Relaxed structures from a DFT study of gaseous TaS; name: tantalum monosulfide

They can include metastable forms and fragments. An ion may have rearranged or come apart. Learned potentials proposed many of the starting structures.

The neutral form of TaS (1 S and 1 Ta atoms, doublet), relaxed in ωB97X-D3(BJ):
2
pbc="F F F"
Ta 0.88 -0.232 -0.523
S -0.88 0.232 0.523

The cation of TaS (1 S and 1 Ta atoms, charge +1, triplet), relaxed in ωB97X-D3(BJ):
2
pbc="F F F"
Ta 0.876 -0.2 -0.512
S -0.876 0.2 0.512

The anion of TaS (1 S and 1 Ta atoms, charge -1, triplet), relaxed in ωB97X-D3(BJ):
2
pbc="F F F"
Ta 0.917 -0.228 -0.552
S -0.917 0.228 0.552
